Relaxed structures from a DFT study of one added water molecule (whole or as two hydroxyls) in amorphous In-Ga-Zn oxide (In:Ga:Zn = 1:3:2)

They can include metastable forms and reference structures, such as a clean host or a free molecule. Learned potentials proposed many of the starting structures, and made any amorphous part.

A periodic cell (Ga36H2In12O97Zn24), relaxed in r2SCAN:
171
Lattice="12.808 0 0 0 12.808 0 0 0 12.808" pbc="T T T"
O 0.522 2.864 0.221
Ga 1.833 7.803 0.232
O 1.565 9.628 0.222
Ga 4.802 4.782 0.307
O 10.451 1.619 0.469
O 7.885 12.671 0.507
O 10.358 7.729 0.747
In 1.557 0.956 0.791
O 4.787 9.531 0.765
Ga 8.127 10.899 0.813
O 9.914 4.428 0.852
O 5.163 0.316 1.141
O 7.753 2.462 1.159
O 5.125 6.428 1.165
O 12.082 10.603 1.387
O 2.658 11.971 1.376
In 10.943 12.429 1.405
O 5.338 3.534 1.528
Ga 6.864 0.887 1.627
O 7.975 7.038 1.652
Zn 9.649 6.072 1.837
Ga 9.902 2.784 1.851
Ga 0.47 3.54 2.015
O 2.391 7.601 1.986
O 9.514 10.877 2.054
Zn 0.976 11.171 2.14
O 0.097 0.231 2.189
O 2.073 2.548 2.173
O 7.064 10.411 2.249
In 10.868 9.148 2.256
Ga 6.435 6.683 2.496
Ga 4.077 12.395 2.467
Ga 5.41 9.625 2.565
O 11.656 2.998 2.781
O 0.712 5.15 2.786
In 3.908 3.002 2.929
Zn 6.999 3.476 2.902
O 12.358 7.884 2.908
O 10.137 0.741 3.038
Zn 2.451 5.959 3.093
Ga 1.287 8.38 3.249
O 6.984 0.784 3.45
O 8.886 3.005 3.457
O 5.78 8.076 3.459
O 4.488 10.928 3.463
O 3.813 0.952 3.698
O 3.888 4.949 3.73
O 10.053 5.811 3.716
O 1.342 10.125 3.712
Ga 8.343 10.492 3.685
O 6.901 5.396 3.789
In 12.108 1.084 3.947
O 9.588 9.12 3.911
Ga 8.689 1.096 4.174
In 12.252 6.197 4.201
O 5.582 3.021 4.369
Zn 10.508 3.781 4.508
O 1.631 7.134 4.598
Ga 8.49 5.732 4.809
O 1.058 1.88 4.899
O 8.773 11.987 4.918
O 12.087 11.952 4.901
Zn 5.529 1.164 4.97
Ga 5.154 4.758 5.09
O 7.134 10.021 5.1
Ga 2.574 0.969 5.172
Ga 0.783 10.992 5.26
O 11.084 2.113 5.48
Zn 6.201 8.367 5.504
O 4.257 8.83 5.548
O 2.338 11.974 5.454
O 11.436 7.64 5.63
Ga 9.769 8.404 5.575
O 12.034 4.705 5.651
In 4.126 10.837 5.663
O 8.262 7.315 5.801
O 9.162 4.457 5.944
Zn 10.531 11.596 5.928
O 8.347 1.573 6.012
O 5.655 12.323 5.989
Zn 0.18 3.093 6.127
Ga 7.315 11.549 6.119
In 2.961 7.364 6.245
O 3.84 1.464 6.404
O 6.471 4.739 6.392
O 4.004 5.504 6.502
Zn 7.681 3.294 6.59
O 0.554 9.918 6.705
O 9.926 9.89 6.69
Ga 10.039 1.644 6.891
H 2.769 4.369 6.881
Ga 12.543 8.274 6.9
Zn 10.628 4.932 7.219
O 1.973 3.906 7.28
O 1.096 7.117 7.316
O 6.354 7.857 7.481
O 10.488 12.803 7.535
Ga 4.003 0.272 7.809
O 12.696 2.109 7.836
O 3.734 11.261 7.834
H 0.203 1.198 7.925
O 9.85 6.591 7.877
Ga 8.04 7.121 7.902
O 7.656 11.278 7.913
Zn 0.877 5.38 8.063
O 3.384 8.196 8.14
O 9.894 2.93 8.226
In 5.458 5.028 8.172
Ga 9.114 10.231 8.305
O 6.96 3.069 8.629
O 12.013 4.686 8.582
O 11.909 8.676 8.596
Zn 0.259 10.342 8.689
O 2.551 0.986 8.804
Ga 2.434 2.823 8.762
Ga 5.056 7.977 8.781
O 5.37 0.591 8.989
O 4.188 3.466 9.072
O 7.33 5.829 9.05
O 8.829 8.589 9.125
Ga 10.522 7.634 9.221
Zn 1.76 7.874 9.208
O 0.048 12.147 9.232
Ga 11.097 12.712 9.293
Ga 8.562 2.594 9.44
Ga 12.023 3.032 9.401
Ga 3.486 10.336 9.437
Zn 6.992 12.354 9.422
Ga 5.551 2.314 9.586
O 10.068 11.12 9.632
O 4.897 6.354 9.741
O 1.767 9.717 9.74
O 8.474 0.788 9.885
O 1.552 6.057 9.858
O 5.056 9.447 9.864
O 1.144 3.072 10.084
O 11.28 1.492 10.282
In 1.655 0.083 10.484
O 11.088 6.79 10.722
Zn 12.71 5.582 10.791
Zn 3.265 5.941 10.773
Ga 6.885 6.135 10.823
O 3.376 11.545 11.004
O 11.432 4.083 11.144
Zn 6.471 9.793 11.15
O 8.733 3.154 11.214
O 6.398 11.681 11.16
O 5.893 1.935 11.34
Ga 10.025 10.454 11.355
O 11.561 9.488 11.528
O 8.615 6.098 11.594
O 6.465 7.835 11.724
In 4.829 0.195 11.775
Zn 2.119 3.203 11.805
Ga 9.759 4.664 11.804
O 6.09 4.774 11.781
In 9.031 0.901 11.873
O 2.874 1.328 11.896
O 3.317 7.574 11.939
Zn 11.785 2.325 12.06
Ga 11.601 7.767 12.197
O 8.454 9.75 12.169
O 10.27 12.02 12.22
O 0.497 12.552 12.161
O 3.197 4.684 12.27
Zn 0.091 10.671 12.317
Zn 7.009 3.19 12.35
O 0.372 6.89 12.432
Zn 8.4 7.725 12.714
Ga 4.905 7.85 12.785
Zn 3.2 10.551 12.766

A periodic cell (Ga36H2In12O97Zn24), relaxed in HSE06:
171
Lattice="12.808 0 0 0 12.808 0 0 0 12.808" pbc="T T T"
O 0.517 2.853 0.229
Ga 1.827 7.805 0.243
O 1.565 9.626 0.224
Ga 4.803 4.789 0.311
O 10.441 1.621 0.481
O 7.865 12.654 0.509
In 1.543 0.948 0.791
O 10.358 7.744 0.754
O 4.789 9.525 0.768
Ga 8.136 10.892 0.826
O 9.912 4.435 0.853
O 5.155 0.306 1.133
O 7.721 2.448 1.133
O 5.135 6.429 1.171
O 12.075 10.602 1.401
O 2.649 11.975 1.38
In 10.939 12.423 1.424
O 5.319 3.538 1.528
Ga 6.85 0.882 1.618
O 7.971 7.041 1.653
Ga 9.925 2.805 1.848
Zn 9.648 6.082 1.838
Ga 0.474 3.529 2.022
O 2.364 7.588 1.994
O 9.518 10.869 2.06
Zn 0.972 11.172 2.147
O 0.087 0.23 2.186
O 2.075 2.543 2.162
In 10.873 9.146 2.262
O 7.076 10.396 2.256
Ga 6.439 6.685 2.505
Ga 4.071 12.393 2.461
Ga 5.415 9.626 2.565
O 11.66 2.985 2.778
O 0.694 5.137 2.801
In 3.903 2.999 2.921
Zn 6.994 3.467 2.899
O 12.342 7.878 2.933
O 10.153 0.711 3.061
Zn 2.431 5.95 3.114
Ga 1.273 8.368 3.259
O 6.987 0.789 3.436
O 8.893 2.988 3.428
O 5.777 8.077 3.456
O 4.492 10.93 3.452
O 3.805 0.951 3.685
O 3.868 4.926 3.74
O 10.052 5.805 3.715
O 1.321 10.112 3.711
Ga 8.348 10.481 3.691
O 6.91 5.396 3.789
In 12.109 1.077 3.949
O 9.604 9.123 3.915
Ga 8.688 1.089 4.159
In 12.237 6.189 4.208
O 5.567 3.013 4.353
Zn 10.498 3.767 4.518
O 1.629 7.136 4.607
Ga 8.495 5.735 4.807
O 1.058 1.868 4.887
O 8.764 11.977 4.914
O 12.098 11.958 4.909
Zn 5.523 1.153 4.954
Ga 5.134 4.733 5.095
O 7.153 10.006 5.109
Ga 2.569 0.956 5.158
Ga 0.782 10.986 5.256
O 2.339 11.962 5.437
O 11.1 2.107 5.486
Zn 6.184 8.377 5.507
O 4.243 8.847 5.545
O 12.026 4.699 5.645
O 11.433 7.63 5.644
Ga 9.775 8.408 5.577
In 4.123 10.845 5.656
O 8.285 7.308 5.81
O 9.153 4.455 5.935
Zn 10.53 11.602 5.92
O 8.359 1.575 5.986
O 5.66 12.301 5.961
Zn 0.179 3.084 6.118
Ga 7.317 11.538 6.117
In 2.962 7.373 6.24
O 3.827 1.44 6.393
O 6.434 4.695 6.403
O 4.001 5.525 6.492
Zn 7.703 3.297 6.639
O 0.544 9.918 6.697
O 9.937 9.894 6.687
Ga 10.033 1.636 6.876
H 2.77 4.384 6.886
Ga 12.547 8.272 6.899
Zn 10.62 4.916 7.23
O 1.985 3.918 7.287
O 1.101 7.121 7.311
O 10.5 0.002 7.535
O 6.351 7.851 7.475
Ga 4.001 0.274 7.809
O 12.748 2.11 7.842
O 3.734 11.27 7.828
H 0.217 1.19 7.921
O 9.837 6.568 7.904
Ga 8.04 7.128 7.904
O 7.678 11.289 7.908
Zn 0.883 5.387 8.078
O 3.389 8.208 8.119
O 9.864 2.919 8.197
In 5.439 5.048 8.164
Ga 9.135 10.246 8.301
O 6.997 3.065 8.647
O 12.023 4.668 8.581
O 11.908 8.677 8.587
Zn 0.272 10.352 8.673
O 2.578 0.994 8.835
Ga 2.45 2.827 8.756
Ga 5.051 7.977 8.77
O 5.404 0.607 8.928
O 4.209 3.463 9.039
O 7.299 5.855 9.052
O 8.841 8.6 9.099
Ga 10.523 7.639 9.21
Zn 1.767 7.886 9.186
O 0.062 12.157 9.233
Ga 11.116 12.726 9.289
Ga 12.093 3.033 9.411
Ga 3.493 10.344 9.427
Zn 7.001 12.365 9.42
Ga 8.589 2.577 9.458
Ga 5.566 2.313 9.553
O 10.079 11.135 9.638
O 4.867 6.358 9.719
O 1.779 9.729 9.723
O 5.053 9.445 9.849
O 8.488 0.785 9.93
O 1.54 6.082 9.867
O 1.175 3.098 10.084
O 11.311 1.513 10.264
In 1.67 0.07 10.491
O 11.085 6.819 10.721
Zn 12.702 5.611 10.809
Zn 3.253 5.949 10.782
Ga 6.892 6.137 10.829
O 3.382 11.55 11.003
Zn 6.456 9.802 11.143
O 6.368 11.69 11.145
O 8.741 3.152 11.224
O 11.435 4.102 11.157
O 5.864 1.934 11.312
Ga 10.02 10.476 11.361
O 11.545 9.505 11.542
O 8.619 6.097 11.594
O 6.458 7.834 11.723
In 4.822 0.202 11.778
Zn 2.127 3.19 11.825
Ga 9.758 4.662 11.808
O 6.089 4.788 11.788
In 9.014 0.9 11.914
O 2.866 1.314 11.91
O 3.316 7.569 11.964
Zn 11.767 2.343 12.065
Ga 11.59 7.785 12.198
O 8.452 9.763 12.17
O 10.258 12.029 12.247
O 0.511 12.544 12.155
Zn 6.989 3.182 12.322
O 3.207 4.679 12.268
Zn 0.087 10.669 12.332
O 0.357 6.913 12.443
Zn 8.396 7.727 12.715
Ga 4.907 7.845 12.794
Zn 3.196 10.55 12.771

A periodic cell (Ga36H2In12O97Zn24), relaxed in r2SCAN:
171
Lattice="12.808 0 0 0 12.808 0 0 0 12.808" pbc="T T T"
Ga 4.903 7.876 0.008
O 0.52 2.897 0.247
Ga 4.776 4.808 0.329
Ga 1.834 7.839 0.294
O 1.567 9.662 0.274
O 10.458 1.654 0.552
O 7.883 12.687 0.591
In 1.56 0.986 0.822
O 10.33 7.767 0.788
O 4.784 9.556 0.798
O 9.944 4.482 0.881
Ga 8.109 10.91 0.877
O 5.146 0.356 1.156
O 7.748 2.493 1.191
O 5.105 6.45 1.197
O 12.084 10.646 1.442
O 2.654 12.001 1.406
O 5.337 3.563 1.537
In 10.947 12.463 1.481
Ga 6.833 0.93 1.654
O 7.941 7.044 1.667
Ga 9.944 2.865 1.897
Zn 9.628 6.119 1.875
Ga 0.49 3.566 2.045
O 2.394 7.639 2.045
O 9.504 10.902 2.111
O 2.087 2.576 2.194
Zn 0.982 11.213 2.193
O 0.111 0.274 2.254
In 10.853 9.19 2.291
O 7.055 10.396 2.303
Ga 6.413 6.703 2.535
Ga 4.076 12.431 2.492
Ga 5.384 9.636 2.607
O 11.679 3.02 2.849
O 0.722 5.172 2.831
Zn 7.019 3.485 2.947
O 12.356 7.935 2.917
In 3.924 3.03 2.958
O 10.191 0.72 3.161
Zn 2.454 6.001 3.16
Ga 1.285 8.421 3.298
O 6.979 0.799 3.471
O 8.929 3.009 3.494
O 5.748 8.085 3.505
O 4.486 10.966 3.488
O 3.829 0.981 3.735
O 10.038 5.852 3.744
Ga 8.32 10.482 3.742
O 3.874 4.959 3.77
O 6.899 5.425 3.842
O 1.336 10.163 3.764
In 12.142 1.12 4.04
O 9.575 9.118 3.953
Ga 8.68 1.074 4.183
In 12.209 6.254 4.184
O 5.602 3.059 4.371
Zn 10.566 3.718 4.612
O 1.597 7.178 4.649
O 1.112 1.965 4.924
Ga 8.511 5.723 4.86
Zn 5.554 1.218 5.021
O 8.757 11.979 4.965
O 12.108 11.998 5.004
Ga 5.206 4.849 5.088
Ga 2.608 1.011 5.218
O 7.119 10.009 5.159
Ga 0.792 11.011 5.325
O 2.327 12.026 5.497
O 12.066 4.724 5.587
Zn 6.128 8.379 5.569
Ga 9.76 8.409 5.62
O 4.213 8.91 5.57
O 11.173 2.066 5.689
O 11.433 7.656 5.675
In 4.127 10.906 5.688
Zn 0.707 3.549 5.914
O 8.281 7.292 5.873
O 8.295 1.575 6.004
O 9.199 4.432 5.976
Zn 10.523 11.596 5.966
O 5.675 12.357 6.025
Ga 7.308 11.539 6.176
In 2.928 7.459 6.298
O 6.474 4.677 6.441
O 4.256 5.86 6.428
O 3.879 1.48 6.45
Zn 7.696 3.295 6.696
O 9.915 9.896 6.733
O 0.556 9.923 6.757
Ga 9.913 1.597 6.928
H 12.232 1.795 6.97
Ga 12.544 8.272 6.952
O 1.96 3.918 7.302
Zn 10.649 4.903 7.259
O 1.099 7.128 7.397
O 6.378 7.952 7.538
O 10.413 12.782 7.597
O 12.737 1.812 7.834
Ga 4.045 0.284 7.859
Ga 8.04 7.126 7.934
O 3.748 11.283 7.861
O 9.852 6.545 7.957
O 7.66 11.291 7.971
H 0.145 0.882 8.091
In 5.373 5.103 8.138
Zn 0.992 5.351 8.148
O 3.361 8.332 8.213
O 9.896 2.896 8.255
Ga 9.111 10.228 8.355
O 12.068 4.606 8.526
O 11.895 8.691 8.641
Ga 2.461 2.834 8.669
O 7.037 3.023 8.676
Zn 0.214 10.389 8.729
O 2.592 0.995 8.834
Ga 5.051 8.034 8.808
O 5.402 0.613 9.047
O 4.215 3.494 9.075
O 7.276 5.841 9.053
O 8.835 8.58 9.16
O 0.005 12.226 9.215
Ga 10.521 7.629 9.267
Zn 1.72 7.921 9.262
Ga 3.453 10.325 9.438
Ga 11.011 12.736 9.37
Ga 8.61 2.574 9.518
Ga 12.065 3.05 9.461
Zn 7.026 12.382 9.484
Ga 5.578 2.359 9.606
O 4.858 6.404 9.748
O 10.068 11.103 9.694
O 1.713 9.773 9.797
O 1.529 6.099 9.937
O 5.04 9.482 9.927
O 8.572 0.759 9.961
O 1.144 2.99 10.055
O 11.303 1.534 10.316
In 1.657 0.127 10.502
Zn 3.264 5.981 10.81
Ga 6.865 6.154 10.827
O 11.096 6.81 10.784
Zn 12.73 5.624 10.911
O 3.37 11.572 11.024
O 11.452 4.117 11.171
Zn 6.455 9.83 11.193
O 6.42 11.719 11.221
O 8.755 3.163 11.282
O 5.927 1.957 11.363
Ga 10.019 10.487 11.433
O 8.603 6.111 11.601
O 11.559 9.524 11.597
O 6.46 7.854 11.748
In 4.824 0.228 11.775
Zn 2.114 3.211 11.781
Ga 9.771 4.701 11.828
O 6.065 4.807 11.798
O 2.877 1.356 11.926
In 9.003 0.937 11.983
O 3.305 7.602 11.988
Zn 11.778 2.338 12.105
O 8.446 9.776 12.226
O 0.496 12.589 12.181
O 3.175 4.697 12.28
Ga 11.592 7.805 12.257
O 10.278 12.066 12.278
Zn 6.991 3.239 12.392
Zn 0.098 10.709 12.368
O 0.36 6.925 12.515
Zn 8.375 7.737 12.732
Zn 3.197 10.586 12.779

A periodic cell (Ga36H2In12O97Zn24), relaxed in HSE06:
171
Lattice="12.808 0 0 0 12.808 0 0 0 12.808" pbc="T T T"
Ga 4.904 7.87 0.014
O 0.516 2.888 0.256
Ga 4.776 4.817 0.326
Ga 1.829 7.839 0.299
O 1.566 9.658 0.27
O 10.452 1.654 0.563
O 7.865 12.672 0.584
In 1.546 0.978 0.821
O 10.332 7.78 0.797
O 4.788 9.55 0.796
O 9.948 4.48 0.886
Ga 8.124 10.906 0.887
O 5.142 0.342 1.152
O 7.714 2.478 1.176
O 5.114 6.451 1.201
O 2.644 12.006 1.409
O 5.316 3.57 1.532
O 12.079 10.646 1.456
In 10.947 12.458 1.501
Ga 6.826 0.916 1.65
O 7.937 7.035 1.669
Ga 9.971 2.875 1.903
Zn 9.63 6.123 1.873
O 2.371 7.629 2.048
Ga 0.496 3.557 2.052
O 9.51 10.898 2.118
O 2.089 2.569 2.184
Zn 0.979 11.218 2.201
O 0.102 0.275 2.253
In 10.859 9.19 2.298
O 7.07 10.386 2.307
Ga 6.414 6.705 2.543
Ga 4.068 12.43 2.485
Ga 5.393 9.642 2.601
O 0.708 5.163 2.837
In 3.92 3.027 2.945
O 11.687 3.008 2.851
Zn 7.017 3.469 2.941
O 12.345 7.931 2.941
O 10.203 0.705 3.178
Zn 2.439 5.994 3.174
Ga 1.275 8.411 3.303
O 6.99 0.798 3.461
O 8.936 3 3.474
O 5.747 8.092 3.497
O 4.491 10.969 3.475
O 3.82 0.981 3.721
O 10.038 5.849 3.742
Ga 8.328 10.475 3.748
O 3.849 4.931 3.787
O 1.318 10.153 3.762
O 6.896 5.43 3.855
In 12.145 1.116 4.045
O 9.594 9.125 3.958
Ga 8.684 1.072 4.177
In 12.2 6.247 4.188
O 5.594 3.05 4.342
Zn 10.561 3.707 4.626
O 1.603 7.181 4.653
O 1.113 1.955 4.916
Ga 8.519 5.73 4.855
Zn 5.548 1.209 5.004
O 8.755 11.972 4.961
O 12.119 12.003 5.008
Ga 5.2 4.828 5.083
Ga 2.605 1 5.202
O 7.141 9.998 5.165
Ga 0.794 11.009 5.318
O 2.331 12.016 5.478
O 12.065 4.721 5.579
Zn 6.112 8.394 5.57
Ga 9.769 8.414 5.623
O 4.203 8.933 5.565
O 11.188 2.061 5.694
O 11.433 7.649 5.685
In 4.129 10.918 5.682
Zn 0.705 3.539 5.912
O 8.304 7.288 5.88
O 8.315 1.579 5.989
O 9.188 4.437 5.971
Zn 10.525 11.601 5.958
O 5.683 12.338 5.996
Ga 7.314 11.53 6.172
In 2.938 7.467 6.287
O 3.869 1.456 6.435
O 4.275 5.891 6.407
O 6.419 4.6 6.458
Zn 7.72 3.296 6.743
O 0.549 9.925 6.745
O 9.928 9.9 6.732
Ga 9.921 1.592 6.921
Ga 12.553 8.272 6.946
H 12.246 1.779 6.986
O 1.948 3.918 7.309
Zn 10.633 4.9 7.271
O 1.111 7.132 7.382
O 6.381 7.96 7.534
O 10.424 12.785 7.601
O 12.747 1.798 7.844
Ga 4.032 0.294 7.861
Ga 8.041 7.143 7.941
O 3.746 11.296 7.855
O 9.841 6.538 7.98
O 7.68 11.303 7.965
H 0.158 0.874 8.109
In 5.352 5.118 8.128
O 9.861 2.887 8.239
Zn 0.983 5.359 8.153
O 3.368 8.345 8.188
Ga 9.131 10.249 8.352
O 12.064 4.59 8.521
O 11.904 8.69 8.63
Ga 2.466 2.846 8.673
O 7.059 3.025 8.709
Zn 0.234 10.397 8.709
Ga 5.048 8.031 8.796
O 2.601 1.009 8.857
O 5.421 0.631 8.996
O 4.222 3.496 9.053
O 7.248 5.873 9.054
O 8.851 8.598 9.143
Zn 1.731 7.93 9.235
O 0.026 12.234 9.215
Ga 10.526 7.64 9.258
Ga 3.463 10.33 9.424
Ga 11.038 12.745 9.364
Ga 8.624 2.555 9.538
Ga 12.103 3.057 9.476
Zn 7.022 12.393 9.479
Ga 5.579 2.361 9.584
O 4.823 6.405 9.718
O 10.082 11.121 9.702
O 1.729 9.782 9.778
O 1.516 6.119 9.935
O 5.036 9.476 9.914
O 8.568 0.756 10.004
O 1.161 3.02 10.06
O 11.316 1.547 10.304
In 1.675 0.111 10.51
Zn 3.25 5.986 10.812
Ga 6.88 6.151 10.834
O 11.095 6.839 10.782
Zn 12.721 5.653 10.924
O 3.377 11.576 11.022
O 11.451 4.129 11.178
Zn 6.44 9.835 11.188
O 6.389 11.723 11.204
O 5.884 1.959 11.345
O 8.759 3.154 11.296
Ga 10.016 10.505 11.439
O 8.611 6.106 11.606
O 11.545 9.537 11.61
O 6.454 7.848 11.746
In 4.819 0.231 11.783
Zn 2.122 3.197 11.802
Ga 9.766 4.689 11.838
O 6.069 4.819 11.804
O 2.868 1.341 11.939
In 9 0.931 12.013
O 3.305 7.592 12.008
Zn 11.765 2.35 12.111
O 8.446 9.786 12.228
O 0.508 12.583 12.173
O 3.184 4.694 12.273
Ga 11.581 7.82 12.258
O 10.269 12.067 12.31
Zn 6.968 3.223 12.373
Zn 0.093 10.708 12.383
O 0.346 6.944 12.524
Zn 8.37 7.737 12.737
Zn 3.192 10.585 12.782
